Relaxed structures from a DFT study of Si at the coincidence interface of Cu(111) with Ta-terminated WC-type TaN(0001)

They can include metastable forms and reference structures, such as a clean host or a free molecule. Learned potentials proposed many of the starting structures, and made any amorphous part.

A periodic cell (Cu83N27SiTa36), relaxed in r2SCAN with the first 30 atoms held:
147
Lattice="7.5849 4.3791 0 -7.5849 4.3791 0 0 0 25.7241" pbc="T T T"
N 2.486 1.462 21.23
N -0.05 2.927 21.23
N 5.007 2.927 21.23
N -2.579 4.377 21.23
N 2.478 4.377 21.23
N 7.535 4.377 21.23
N -0.042 5.841 21.23
N 5.015 5.841 21.23
N 2.478 7.306 21.23
Ta -0.865 1.463 22.699
Ta -3.431 2.9 22.699
Ta 1.626 2.899 22.699
Ta -5.96 4.403 22.699
Ta -0.904 4.404 22.699
Ta 4.153 4.404 22.699
Ta -3.393 5.842 22.699
Ta 1.664 5.842 22.699
Ta -0.902 7.279 22.699
Cu -1.906 1.466 25.014
Cu 0.795 1.462 24.975
Cu -5.442 3.501 25.014
Cu -0.385 3.5 25.014
Cu 4.672 3.501 25.014
Cu -2.908 3.8 25.014
Cu 2.149 3.8 25.014
Cu -4.434 5.844 25.014
Cu -1.733 5.841 24.975
Cu 0.622 5.845 25.014
Cu 3.324 5.841 24.975
Cu -0.38 8.179 25.014
Cu -0.482 0.768 1.367
Cu -4.221 2.915 1.367
Cu -1.732 2.919 1.359
Cu 0.836 2.914 1.367
Cu 3.324 2.921 1.358
Cu -5.549 5.079 1.368
Cu -3.01 5.148 1.368
Cu -0.493 5.079 1.369
Cu 2.045 5.147 1.367
Cu 4.564 5.078 1.368
Cu -1.692 7.293 1.367
Cu 0.797 7.3 1.359
Cu -2.991 2.182 3.433
Cu -0.463 2.196 3.432
Cu 2.067 2.183 3.432
Cu -6.796 4.377 3.432
Cu -4.26 4.38 3.43
Cu -1.74 4.375 3.433
Cu 0.796 4.38 3.431
Cu 3.317 4.377 3.434
Cu 5.853 4.379 3.43
Cu -2.993 6.576 3.432
Cu -0.46 6.563 3.433
Cu 2.066 6.576 3.433
Cu -1.724 1.46 5.495
Cu 0.8 1.458 5.493
Cu -2.994 3.644 5.498
Cu -0.465 3.65 5.499
Cu 2.06 3.644 5.497
Cu 4.588 3.65 5.498
Cu -5.524 3.652 5.496
Cu -4.256 5.838 5.498
Cu -1.728 5.837 5.488
Cu 0.803 5.841 5.497
Cu 3.328 5.837 5.495
Cu -0.467 8.027 5.5
Cu -0.456 0.722 7.567
Cu -4.265 2.918 7.558
Cu -1.724 2.917 7.571
Cu 0.793 2.915 7.568
Cu 3.327 2.917 7.571
Cu -5.516 5.116 7.567
Cu -2.982 5.099 7.556
Cu -0.458 5.12 7.556
Cu 2.072 5.099 7.556
Cu 4.601 5.117 7.557
Cu -1.739 7.294 7.556
Cu 0.802 7.301 7.572
Cu -0.477 2.139 9.642
Cu -3.017 2.222 9.622
Cu 2.034 2.227 9.641
Cu -6.73 4.387 9.642
Cu -4.235 4.37 9.619
Cu -1.669 4.381 9.628
Cu 0.801 4.396 9.617
Cu 3.375 4.383 9.623
Cu 5.845 4.365 9.619
Cu -3.013 6.517 9.63
Cu 2.052 6.527 9.623
Cu -0.493 6.612 9.628
Cu -1.909 1.447 11.695
Cu -5.418 3.489 11.702
Cu -0.354 3.465 11.721
Cu 4.692 3.487 11.702
Cu -2.897 3.804 11.697
Cu 2.156 3.806 11.698
Cu -4.467 5.831 11.717
Cu -1.724 5.835 11.745
Cu 0.621 5.831 11.694
Cu 3.331 5.835 11.732
Cu -0.353 8.207 11.719
Si 0.801 1.458 11.769
Ta -0.864 1.464 14.011
Ta -3.431 2.902 14.009
Ta 1.626 2.898 14.012
Ta -5.962 4.403 14.012
Ta -0.908 4.415 14.026
Ta 4.154 4.402 14.01
Ta -3.38 5.839 14.024
Ta 1.661 5.841 14.008
Ta -0.912 7.27 14.025
N 2.488 1.462 15.481
N -0.051 2.929 15.482
N 5.005 2.928 15.487
N -2.579 4.377 15.487
N 2.478 4.378 15.477
N 7.532 4.376 15.482
N -0.042 5.842 15.487
N 5.013 5.842 15.477
N 2.477 7.306 15.477
Ta -0.891 1.462 16.907
Ta -3.419 2.922 16.907
Ta 1.638 2.922 16.907
Ta -5.947 4.381 16.907
Ta -0.89 4.381 16.913
Ta 4.166 4.381 16.907
Ta -3.42 5.841 16.912
Ta 1.638 5.841 16.907
Ta -0.89 7.302 16.913
N 2.481 1.462 18.357
N -0.048 2.922 18.357
N 5.008 2.923 18.358
N -2.577 4.381 18.358
N 2.48 4.381 18.355
N 7.537 4.382 18.357
N -0.046 5.841 18.358
N 5.01 5.841 18.355
N 2.48 7.301 18.355
Ta -0.891 1.462 19.805
Ta -3.418 2.922 19.805
Ta 1.638 2.922 19.805
Ta -5.947 4.381 19.805
Ta -0.89 4.381 19.806
Ta 4.167 4.381 19.805
Ta -3.419 5.841 19.806
Ta 1.638 5.841 19.805
Ta -0.89 7.301 19.806

A periodic cell (Cu83N27SiTa36), relaxed in r2SCAN with the first 30 atoms held:
147
Lattice="7.5849 4.3791 0 -7.5849 4.3791 0 0 0 25.7241" pbc="T T T"
N 2.486 1.462 21.23
N -0.05 2.927 21.23
N 5.007 2.927 21.23
N -2.579 4.377 21.23
N 2.478 4.377 21.23
N 7.535 4.377 21.23
N -0.042 5.841 21.23
N 5.015 5.841 21.23
N 2.478 7.306 21.23
Ta -0.865 1.463 22.699
Ta -3.431 2.9 22.699
Ta 1.626 2.899 22.699
Ta -5.96 4.403 22.699
Ta -0.904 4.404 22.699
Ta 4.153 4.404 22.699
Ta -3.393 5.842 22.699
Ta 1.664 5.842 22.699
Ta -0.902 7.279 22.699
Cu -1.906 1.466 25.014
Cu 0.795 1.462 24.975
Cu -5.442 3.501 25.014
Cu -0.385 3.5 25.014
Cu 4.672 3.501 25.014
Cu -2.908 3.8 25.014
Cu 2.149 3.8 25.014
Cu -4.434 5.844 25.014
Cu -1.733 5.841 24.975
Cu 0.622 5.845 25.014
Cu 3.324 5.841 24.975
Cu -0.38 8.179 25.014
Cu -0.472 0.795 1.365
Cu -4.21 2.942 1.365
Cu -1.721 2.947 1.358
Cu 0.846 2.941 1.366
Cu 3.335 2.947 1.359
Cu -5.54 5.105 1.369
Cu -0.483 5.105 1.369
Cu 4.575 5.105 1.369
Cu -3 5.173 1.366
Cu 2.057 5.174 1.363
Cu -1.682 7.321 1.365
Cu 0.806 7.325 1.359
Cu -2.97 2.232 3.429
Cu -0.445 2.244 3.432
Cu 2.086 2.232 3.431
Cu -6.778 4.424 3.432
Cu -4.241 4.43 3.428
Cu -1.719 4.426 3.434
Cu 0.817 4.429 3.425
Cu 3.337 4.426 3.431
Cu 5.872 4.429 3.429
Cu -2.971 6.624 3.431
Cu -0.443 6.609 3.432
Cu 2.086 6.624 3.429
Cu -1.702 1.529 5.498
Cu 0.83 1.53 5.491
Cu -5.496 3.722 5.492
Cu -2.967 3.718 5.489
Cu -0.435 3.722 5.493
Cu 2.091 3.718 5.492
Cu 4.616 3.723 5.495
Cu -4.225 5.912 5.498
Cu -1.699 5.908 5.496
Cu 0.833 5.909 5.494
Cu 3.358 5.909 5.493
Cu -0.441 8.096 5.493
Cu -0.418 0.815 7.549
Cu -4.224 3.019 7.549
Cu -1.69 3.014 7.554
Cu 0.833 3.014 7.557
Cu 3.367 3.014 7.569
Cu -5.477 5.207 7.562
Cu -2.943 5.19 7.559
Cu -0.418 5.208 7.563
Cu 2.114 5.195 7.559
Cu 4.629 5.207 7.577
Cu -1.701 7.394 7.553
Cu 0.835 7.393 7.557
Cu -2.979 2.347 9.613
Cu -0.439 2.261 9.607
Cu 2.078 2.335 9.618
Cu -6.699 4.495 9.632
Cu -4.194 4.509 9.635
Cu -1.624 4.484 9.64
Cu 0.868 4.504 9.627
Cu 5.917 4.499 9.619
Cu -2.942 6.631 9.615
Cu -0.449 6.722 9.614
Cu 2.101 6.671 9.596
Cu 3.409 4.475 9.666
Cu -1.827 1.634 11.673
Cu 0.847 1.555 11.741
Cu -0.249 3.645 11.69
Cu 4.785 3.643 11.673
Cu -5.327 3.656 11.677
Cu -2.851 3.918 11.744
Cu -1.663 5.948 11.743
Cu 3.378 5.938 11.734
Cu -4.374 6.034 11.692
Cu 0.706 6.008 11.663
Cu -0.324 8.289 11.736
Si 2.222 3.95 11.754
Ta -0.87 1.446 14.013
Ta -3.434 2.896 14.024
Ta 1.621 2.886 14.023
Ta -5.967 4.389 14.016
Ta -0.921 4.389 14.024
Ta 4.143 4.391 14.006
Ta -3.391 5.815 14.024
Ta 1.659 5.826 14.007
Ta -0.904 7.277 14.017
N 2.485 1.446 15.487
N -0.061 2.916 15.486
N 5.002 2.915 15.482
N -2.583 4.365 15.488
N 2.472 4.365 15.481
N 7.53 4.367 15.484
N -0.049 5.83 15.482
N 5.008 5.829 15.481
N 2.472 7.294 15.483
Ta -0.895 1.453 16.909
Ta -3.424 2.911 16.912
Ta 1.634 2.912 16.911
Ta -5.951 4.372 16.91
Ta -0.893 4.372 16.912
Ta 4.162 4.372 16.907
Ta -3.423 5.832 16.912
Ta 1.633 5.831 16.908
Ta -0.894 7.292 16.91
N 2.478 1.456 18.358
N -0.05 2.915 18.358
N 5.006 2.916 18.358
N -2.579 4.374 18.358
N 2.478 4.375 18.357
N 7.534 4.375 18.358
N -0.049 5.835 18.358
N 5.007 5.834 18.357
N 2.477 7.294 18.358
Ta -0.892 1.458 19.805
Ta -3.42 2.918 19.806
Ta 1.637 2.919 19.805
Ta -5.948 4.377 19.805
Ta -0.892 4.378 19.806
Ta 4.165 4.377 19.805
Ta -3.42 5.838 19.806
Ta 1.636 5.838 19.805
Ta -0.891 7.298 19.805

A periodic cell (Cu83N27SiTa36), relaxed in r2SCAN with the first 30 atoms held:
147
Lattice="7.5849 4.3791 0 -7.5849 4.3791 0 0 0 25.7241" pbc="T T T"
N 2.486 1.462 21.23
N -0.05 2.927 21.23
N 5.007 2.927 21.23
N -2.579 4.377 21.23
N 2.478 4.377 21.23
N 7.535 4.377 21.23
N -0.042 5.841 21.23
N 5.015 5.841 21.23
N 2.478 7.306 21.23
Ta -0.865 1.463 22.699
Ta -3.431 2.9 22.699
Ta 1.626 2.899 22.699
Ta -5.96 4.403 22.699
Ta -0.904 4.404 22.699
Ta 4.153 4.404 22.699
Ta -3.393 5.842 22.699
Ta 1.664 5.842 22.699
Ta -0.902 7.279 22.699
Cu -1.906 1.466 25.014
Cu 0.795 1.462 24.975
Cu -5.442 3.501 25.014
Cu -0.385 3.5 25.014
Cu 4.672 3.501 25.014
Cu -2.908 3.8 25.014
Cu 2.149 3.8 25.014
Cu -4.434 5.844 25.014
Cu -1.733 5.841 24.975
Cu 0.622 5.845 25.014
Cu 3.324 5.841 24.975
Cu -0.38 8.179 25.014
Cu -0.484 0.771 1.366
Cu -4.223 2.917 1.367
Cu -1.734 2.924 1.359
Cu 0.835 2.917 1.365
Cu 3.323 2.923 1.358
Cu -5.552 5.081 1.365
Cu -3.012 5.15 1.367
Cu -0.495 5.081 1.367
Cu 4.563 5.081 1.368
Cu 2.044 5.15 1.366
Cu -1.695 7.297 1.368
Cu 0.795 7.302 1.359
Cu -2.992 2.189 3.428
Cu -0.464 2.203 3.429
Cu 2.064 2.189 3.426
Cu -6.798 4.382 3.431
Cu -4.264 4.387 3.427
Cu -1.741 4.382 3.434
Cu 0.794 4.386 3.427
Cu 3.315 4.382 3.432
Cu 5.851 4.386 3.43
Cu -2.994 6.581 3.432
Cu -0.464 6.567 3.429
Cu 2.064 6.582 3.433
Cu -1.73 1.468 5.49
Cu 0.797 1.467 5.491
Cu -5.528 3.661 5.499
Cu -3 3.653 5.49
Cu -0.465 3.656 5.501
Cu 2.057 3.652 5.495
Cu 4.584 3.657 5.5
Cu -4.259 5.847 5.495
Cu -1.73 5.845 5.492
Cu 0.798 5.848 5.492
Cu 3.327 5.846 5.491
Cu -0.472 8.03 5.493
Cu -0.476 0.72 7.543
Cu -2.981 5.101 7.546
Cu 2.067 5.124 7.543
Cu -4.271 2.934 7.559
Cu -1.732 2.925 7.557
Cu 0.793 2.924 7.571
Cu 3.32 2.925 7.572
Cu -5.521 5.132 7.566
Cu -0.458 5.125 7.558
Cu 4.592 5.126 7.559
Cu -1.747 7.304 7.563
Cu 0.793 7.31 7.566
Cu -3.025 2.23 9.62
Cu -0.477 2.157 9.618
Si 2.026 2.243 9.634
Cu -6.741 4.403 9.628
Cu -4.263 4.388 9.632
Cu -1.689 4.394 9.618
Cu 0.805 4.375 9.633
Cu 3.362 4.384 9.623
Cu 5.85 4.387 9.631
Cu -3.027 6.535 9.632
Cu 2.041 6.538 9.625
Cu -0.497 6.612 9.627
Cu -1.897 1.46 11.692
Cu 0.797 1.476 11.734
Cu -5.43 3.478 11.721
Cu -0.405 3.507 11.709
Cu 4.705 3.502 11.72
Cu -2.921 3.8 11.694
Cu 2.151 3.787 11.704
Cu -4.439 5.834 11.689
Cu -1.734 5.832 11.739
Cu 0.622 5.828 11.699
Cu 3.333 5.823 11.736
Cu -0.373 8.184 11.703
Ta -0.862 1.46 14.011
Ta -3.43 2.9 14.013
Ta 1.624 2.899 14.023
Ta -5.96 4.404 14.017
Ta -0.901 4.403 14.02
Ta 4.153 4.404 14.017
Ta -3.39 5.839 14.012
Ta 1.665 5.843 14.014
Ta -0.904 7.277 14.015
N 2.488 1.461 15.485
N -0.051 2.926 15.487
N 5.007 2.927 15.484
N -2.578 4.376 15.484
N 2.478 4.377 15.486
N 7.534 4.376 15.484
N -0.041 5.841 15.485
N 5.015 5.841 15.484
N 2.478 7.305 15.484
Ta -0.89 1.462 16.909
Ta -3.418 2.922 16.909
Ta 1.639 2.922 16.911
Ta -5.946 4.381 16.909
Ta -0.889 4.381 16.91
Ta 4.167 4.381 16.91
Ta -3.419 5.841 16.909
Ta 1.638 5.841 16.91
Ta -0.889 7.301 16.91
N 2.482 1.462 18.358
N -0.048 2.922 18.358
N 5.009 2.922 18.357
N -2.576 4.381 18.357
N 2.481 4.381 18.358
N 7.537 4.381 18.357
N -0.047 5.841 18.358
N 5.01 5.841 18.357
N 2.481 7.301 18.357
Ta -0.89 1.462 19.805
Ta -3.418 2.922 19.805
Ta 1.639 2.922 19.805
Ta -5.946 4.381 19.805
Ta -0.89 4.381 19.805
Ta 4.167 4.381 19.805
Ta -3.419 5.841 19.805
Ta 1.638 5.841 19.805
Ta -0.89 7.301 19.805

A periodic cell (Cu83N27SiTa36), relaxed in r2SCAN with the first 30 atoms held:
147
Lattice="7.5849 4.3791 0 -7.5849 4.3791 0 0 0 25.7241" pbc="T T T"
N 2.486 1.462 21.23
N -0.05 2.927 21.23
N 5.007 2.927 21.23
N -2.579 4.377 21.23
N 2.478 4.377 21.23
N 7.535 4.377 21.23
N -0.042 5.841 21.23
N 5.015 5.841 21.23
N 2.478 7.306 21.23
Ta -0.865 1.463 22.699
Ta -3.431 2.9 22.699
Ta 1.626 2.899 22.699
Ta -5.96 4.403 22.699
Ta -0.904 4.404 22.699
Ta 4.153 4.404 22.699
Ta -3.393 5.842 22.699
Ta 1.664 5.842 22.699
Ta -0.902 7.279 22.699
Cu -1.906 1.466 25.014
Cu 0.795 1.462 24.975
Cu -5.442 3.501 25.014
Cu -0.385 3.5 25.014
Cu 4.672 3.501 25.014
Cu -2.908 3.8 25.014
Cu 2.149 3.8 25.014
Cu -4.434 5.844 25.014
Cu -1.733 5.841 24.975
Cu 0.622 5.845 25.014
Cu 3.324 5.841 24.975
Cu -0.38 8.179 25.014
Cu -0.482 0.769 1.366
Cu -4.22 2.914 1.365
Cu -1.732 2.921 1.359
Cu 0.835 2.914 1.367
Cu 3.325 2.921 1.359
Cu -5.55 5.079 1.366
Cu -3.01 5.149 1.365
Cu -0.492 5.08 1.367
Cu 2.046 5.148 1.366
Cu 4.563 5.079 1.367
Cu -1.692 7.293 1.366
Cu 0.797 7.3 1.359
Cu -2.988 2.185 3.433
Cu -0.461 2.197 3.432
Cu 2.067 2.183 3.431
Cu -6.794 4.377 3.433
Cu -4.258 4.382 3.423
Cu -1.738 4.379 3.431
Cu 0.798 4.382 3.425
Cu 3.319 4.378 3.432
Cu 5.855 4.382 3.424
Cu -2.99 6.577 3.432
Cu -0.461 6.564 3.433
Cu 2.069 6.577 3.43
Cu -1.722 1.459 5.494
Cu 0.804 1.456 5.498
Cu -2.995 3.649 5.494
Cu 2.062 3.648 5.491
Cu -5.519 3.652 5.493
Cu -0.463 3.653 5.49
Cu 4.594 3.655 5.494
Cu -4.253 5.84 5.493
Cu -1.73 5.839 5.498
Cu 0.804 5.839 5.489
Cu 3.332 5.841 5.498
Cu -0.469 8.027 5.494
Cu -1.712 2.912 7.549
Cu 3.33 2.934 7.549
Cu 0.79 7.29 7.549
Cu -0.45 0.713 7.566
Cu -4.263 2.927 7.565
Cu 0.796 2.918 7.554
Cu -5.506 5.114 7.566
Cu -2.99 5.097 7.566
Cu -0.46 5.116 7.555
Cu 2.072 5.104 7.554
Cu 4.604 5.126 7.565
Cu -1.745 7.298 7.566
Cu -0.479 2.144 9.621
Cu -3.026 2.246 9.636
Cu 2.04 2.221 9.62
Cu -6.713 4.38 9.636
Si -4.253 4.379 9.636
Cu -1.682 4.385 9.62
Cu 0.804 4.378 9.618
Cu 3.38 4.384 9.619
Cu 5.86 4.378 9.639
Cu -3.019 6.507 9.639
Cu 2.054 6.528 9.621
Cu -0.489 6.606 9.619
Cu -1.899 1.457 11.7
Cu -5.41 3.483 11.704
Cu -0.383 3.515 11.688
Cu 4.68 3.497 11.705
Cu -2.903 3.821 11.7
Cu 2.142 3.778 11.684
Cu -4.452 5.819 11.699
Cu 0.649 5.831 11.682
Cu -0.373 8.171 11.701
Cu 0.773 1.471 11.759
Cu 3.33 5.805 11.758
Cu -1.701 5.853 11.758
Ta -0.866 1.46 14.02
Ta -3.43 2.898 14.017
Ta 1.628 2.9 14.01
Ta -5.963 4.403 14.017
Ta -0.905 4.401 14.011
Ta 4.155 4.404 14.022
Ta -3.392 5.844 14.016
Ta 1.662 5.844 14.01
Ta -0.905 7.281 14.02
N 2.486 1.462 15.483
N -0.05 2.927 15.484
N 5.006 2.928 15.488
N -2.579 4.377 15.483
N 2.478 4.378 15.484
N 7.533 4.377 15.488
N -0.044 5.841 15.484
N 5.015 5.841 15.488
N 2.478 7.307 15.483
Ta -0.89 1.463 16.911
Ta -3.419 2.922 16.91
Ta 1.638 2.922 16.908
Ta -5.946 4.381 16.91
Ta -0.89 4.381 16.909
Ta 4.166 4.381 16.912
Ta -3.419 5.841 16.91
Ta 1.637 5.841 16.908
Ta -0.89 7.301 16.911
N 2.481 1.462 18.357
N -0.047 2.923 18.357
N 5.009 2.922 18.358
N -2.576 4.381 18.357
N 2.48 4.381 18.357
N 7.537 4.381 18.358
N -0.047 5.841 18.357
N 5.009 5.842 18.358
N 2.48 7.301 18.357
Ta -0.891 1.462 19.806
Ta -3.418 2.922 19.805
Ta 1.638 2.922 19.805
Ta -5.946 4.381 19.805
Ta -0.89 4.381 19.805
Ta 4.167 4.381 19.806
Ta -3.419 5.841 19.805
Ta 1.638 5.841 19.805
Ta -0.89 7.301 19.806

A periodic cell (Cu84N27SiTa36), relaxed in r2SCAN with the first 30 atoms held:
148
Lattice="7.5849 4.3791 0 -7.5849 4.3791 0 0 0 25.7241" pbc="T T T"
N 2.486 1.462 21.23
N -0.05 2.927 21.23
N 5.007 2.927 21.23
N -2.579 4.377 21.23
N 2.478 4.377 21.23
N 7.535 4.377 21.23
N -0.042 5.841 21.23
N 5.015 5.841 21.23
N 2.478 7.306 21.23
Ta -0.865 1.463 22.699
Ta -3.431 2.9 22.699
Ta 1.626 2.899 22.699
Ta -5.96 4.403 22.699
Ta -0.904 4.404 22.699
Ta 4.153 4.404 22.699
Ta -3.393 5.842 22.699
Ta 1.664 5.842 22.699
Ta -0.902 7.279 22.699
Cu -1.906 1.466 25.014
Cu 0.795 1.462 24.975
Cu -5.442 3.501 25.014
Cu -0.385 3.5 25.014
Cu 4.672 3.501 25.014
Cu -2.908 3.8 25.014
Cu 2.149 3.8 25.014
Cu -4.434 5.844 25.014
Cu -1.733 5.841 24.975
Cu 0.622 5.845 25.014
Cu 3.324 5.841 24.975
Cu -0.38 8.179 25.014
Cu 3.324 2.922 1.345
Cu 0.795 7.302 1.345
Cu -0.483 0.773 1.355
Cu -4.219 2.914 1.355
Cu -1.733 2.922 1.351
Cu 0.836 2.915 1.354
Cu -5.549 5.078 1.354
Cu -0.496 5.08 1.355
Cu 2.042 5.149 1.353
Cu 4.562 5.079 1.354
Cu -3.012 5.15 1.353
Cu -1.692 7.298 1.353
Cu -2.991 2.182 3.415
Cu -0.463 2.202 3.415
Cu 2.066 2.184 3.403
Cu -6.793 4.38 3.406
Cu -4.257 4.376 3.404
Cu -1.745 4.379 3.416
Cu 0.788 4.382 3.404
Cu 3.313 4.379 3.404
Cu 5.855 4.389 3.404
Cu -2.993 6.58 3.403
Cu -0.466 6.568 3.406
Cu 2.061 6.574 3.405
Cu 2.051 3.653 5.448
Cu 4.595 3.66 5.447
Cu -4.255 5.834 5.447
Cu -1.719 1.471 5.476
Cu 0.804 1.46 5.456
Cu -5.52 3.642 5.458
Cu -2.996 3.638 5.478
Cu -0.479 3.659 5.478
Cu -1.732 5.847 5.456
Cu 0.787 5.845 5.458
Cu 3.321 5.837 5.456
Cu -0.461 8.04 5.458
Cu -0.447 0.739 7.535
Cu -4.264 2.906 7.535
Cu 0.781 2.915 7.499
Cu 3.327 2.925 7.462
Cu -5.516 5.09 7.498
Cu -2.977 5.103 7.498
Cu -0.479 5.128 7.535
Cu 2.039 5.12 7.499
Cu 4.591 5.134 7.499
Cu -1.712 7.321 7.499
Cu 0.798 7.303 7.527
Cu -1.73 2.924 7.585
Cu 2.061 2.156 9.478
Cu 0.79 4.329 9.534
Cu -4.206 4.403 9.533
Cu 3.296 4.404 9.479
Cu 5.812 4.421 9.534
Cu -2.959 6.59 9.478
Cu -0.475 2.122 9.648
Cu -3.049 2.241 9.65
Cu -6.773 4.351 9.618
Cu -1.661 4.409 9.648
Cu -0.445 6.6 9.619
Cu 2.032 6.577 9.618
Cu 2.046 3.453 11.512
Cu 4.431 3.764 11.513
Cu -4.076 5.924 11.511
Cu 1.251 1.132 11.72
Cu 2.816 5.616 11.722
Cu -1.668 6.392 11.72
Cu -4.639 3.587 11.79
Cu 6.735 4.451 11.79
Cu 0.301 5.103 11.793
Si 0.797 7.297 11.788
Cu -2.49 1.743 11.913
Cu -0.332 2.849 11.912
Cu -2.37 4.164 11.911
Ta 1.62 2.918 13.994
Ta -5.962 4.382 14.034
Ta 4.171 4.399 13.994
Ta -3.405 5.827 13.993
Ta 1.646 5.853 14.036
Ta -0.883 7.287 14.034
Ta -0.897 1.472 14.067
Ta -3.406 2.921 14.066
Ta -0.896 4.371 14.067
N 2.48 1.462 15.476
N -0.046 2.924 15.504
N 5.009 2.921 15.476
N -2.579 4.383 15.503
N 2.481 4.382 15.477
N 7.535 4.377 15.501
N -0.043 5.841 15.502
N 5.009 5.838 15.504
N 2.478 7.305 15.502
Ta -0.889 1.461 16.93
Ta -3.42 2.921 16.93
Ta 1.641 2.922 16.909
Ta -5.946 4.383 16.919
Ta -0.89 4.383 16.93
Ta 4.165 4.378 16.909
Ta -3.42 5.844 16.909
Ta 1.639 5.84 16.92
Ta -0.892 7.301 16.919
N 2.482 1.463 18.359
N -0.045 2.922 18.366
N 5.007 2.922 18.359
N -2.578 4.384 18.366
N 2.482 4.38 18.359
N 7.538 4.38 18.366
N -0.047 5.842 18.367
N 5.008 5.838 18.366
N 2.479 7.301 18.366
Ta -0.89 1.462 19.812
Ta -3.418 2.922 19.812
Ta 1.639 2.922 19.807
Ta -5.946 4.381 19.809
Ta -0.89 4.381 19.812
Ta 4.167 4.38 19.808
Ta -3.419 5.842 19.808
Ta 1.638 5.84 19.81
Ta -0.89 7.301 19.809

A periodic cell (Cu84N27SiTa36), relaxed in r2SCAN with the first 30 atoms held:
148
Lattice="7.5849 4.3791 0 -7.5849 4.3791 0 0 0 25.7241" pbc="T T T"
N 2.486 1.462 21.23
N -0.05 2.927 21.23
N 5.007 2.927 21.23
N -2.579 4.377 21.23
N 2.478 4.377 21.23
N 7.535 4.377 21.23
N -0.042 5.841 21.23
N 5.015 5.841 21.23
N 2.478 7.306 21.23
Ta -0.865 1.463 22.699
Ta -3.431 2.9 22.699
Ta 1.626 2.899 22.699
Ta -5.96 4.403 22.699
Ta -0.904 4.404 22.699
Ta 4.153 4.404 22.699
Ta -3.393 5.842 22.699
Ta 1.664 5.842 22.699
Ta -0.902 7.279 22.699
Cu -1.906 1.466 25.014
Cu 0.795 1.462 24.975
Cu -5.442 3.501 25.014
Cu -0.385 3.5 25.014
Cu 4.672 3.501 25.014
Cu -2.908 3.8 25.014
Cu 2.149 3.8 25.014
Cu -4.434 5.844 25.014
Cu -1.733 5.841 24.975
Cu 0.622 5.845 25.014
Cu 3.324 5.841 24.975
Cu -0.38 8.179 25.014
Cu -1.739 2.906 1.344
Cu 3.317 2.908 1.344
Cu 4.558 5.062 1.349
Cu 0.789 7.287 1.348
Cu -0.489 0.756 1.352
Cu -4.226 2.899 1.351
Cu 0.83 2.902 1.352
Cu -5.558 5.064 1.353
Cu -3.021 5.135 1.351
Cu -0.501 5.064 1.351
Cu 2.038 5.136 1.356
Cu -1.697 7.278 1.354
Cu -3.003 2.153 3.4
Cu -0.474 2.172 3.4
Cu 2.052 2.159 3.404
Cu -1.755 4.35 3.399
Cu 5.843 4.35 3.398
Cu -6.812 4.353 3.41
Cu -4.278 4.352 3.402
Cu 0.785 4.36 3.403
Cu 3.307 4.351 3.403
Cu -3.008 6.545 3.404
Cu -0.473 6.534 3.409
Cu 2.052 6.554 3.408
Cu -1.74 1.415 5.444
Cu -3.02 3.607 5.445
Cu -0.48 3.616 5.444
Cu 4.577 3.601 5.449
Cu -1.749 5.794 5.449
Cu 3.309 5.8 5.447
Cu 0.779 1.424 5.457
Cu -5.552 3.618 5.47
Cu 2.049 3.617 5.453
Cu -4.287 5.798 5.458
Cu 0.79 5.811 5.471
Cu -0.484 7.982 5.468
Cu -0.474 0.668 7.511
Cu -4.298 2.863 7.492
Cu -1.747 2.871 7.47
Cu 0.792 2.882 7.495
Cu 3.308 2.865 7.512
Cu 4.569 5.041 7.47
Cu -5.564 5.068 7.543
Cu -3.029 5.064 7.489
Cu -0.48 5.072 7.495
Cu 2.054 5.058 7.525
Cu -1.756 7.23 7.517
Cu 0.78 7.257 7.573
Cu -3.022 2.085 9.461
Cu -0.461 2.144 9.49
Cu -4.284 4.284 9.517
Cu -1.778 4.339 9.491
Cu 0.732 4.331 9.548
Cu 5.833 4.324 9.511
Cu 2.058 2.155 9.601
Cu 3.311 4.288 9.59
Cu 2.034 6.427 9.623
Cu -3.051 6.509 9.616
Cu -0.54 6.531 9.595
Cu -6.762 4.323 9.694
Cu -1.614 1.446 11.52
Cu -3.062 3.371 11.472
Cu -0.673 3.673 11.551
Cu 0.848 1.933 11.732
Cu 3.282 2.925 11.75
Cu -2.29 5.52 11.727
Cu 3.684 5.467 11.699
Cu 5.508 3.487 11.801
Cu 1.572 4.453 11.804
Cu -4.741 5.063 11.791
Cu -0.04 6.13 11.904
Cu 2.114 7.235 11.875
Si 0.115 8.527 11.934
Ta -0.873 1.463 13.994
Ta -3.438 2.924 13.975
Ta 1.646 2.928 14.04
Ta -0.883 4.414 14.002
Ta 4.163 4.388 14.029
Ta -3.416 5.868 14.034
Ta -5.944 4.395 14.071
Ta 1.643 5.846 14.061
Ta -0.886 7.302 14.089
N 2.489 1.477 15.506
N -0.045 2.929 15.48
N 5.005 2.931 15.507
N -2.575 4.392 15.475
N 2.486 4.387 15.496
N 7.537 4.391 15.507
N -0.041 5.842 15.508
N 5.01 5.851 15.474
N 2.487 7.308 15.498
Ta -0.89 1.471 16.911
Ta -3.413 2.929 16.905
Ta 1.639 2.928 16.921
Ta -5.944 4.388 16.929
Ta -0.89 4.384 16.912
Ta 4.171 4.389 16.919
Ta -3.416 5.845 16.921
Ta 1.642 5.846 16.928
Ta -0.888 7.306 16.935
N 2.483 1.467 18.367
N -0.048 2.926 18.361
N 5.009 2.926 18.368
N -2.574 4.383 18.36
N 2.483 4.385 18.366
N 7.537 4.388 18.368
N -0.046 5.842 18.368
N 5.012 5.848 18.359
N 2.486 7.306 18.365
Ta -0.89 1.465 19.808
Ta -3.417 2.924 19.807
Ta 1.639 2.924 19.81
Ta -5.945 4.383 19.812
Ta -0.889 4.382 19.808
Ta 4.168 4.383 19.81
Ta -3.418 5.843 19.81
Ta 1.639 5.843 19.812
Ta -0.889 7.303 19.813
